Relaxed crystal structures

CdMo6S8 (R-3), relaxed in r2SCAN:
{"group": "R-3", "cell": {"a": 9.42, "c": 10.833}, "sites": [["Cd", "3a", 0, 0, 0], ["Mo", "18f", 0.0145, 0.1718, 0.3962], ["S", "6c", 0, 0, 0.2259], ["S", "18f", -0.0169, 0.6167, 0.7465]]}

InMo6Se2S6 (R-3), relaxed in r2SCAN:
{"group": "R-3", "cell": {"a": 9.387, "c": 11.32}, "sites": [["In", "3a", 0, 0, 0], ["Mo", "18f", 0.015, 0.1736, 0.4032], ["Se", "6c", 0, 0, 0.2303], ["S", "18f", -0.0129, 0.6171, 0.7448]]}
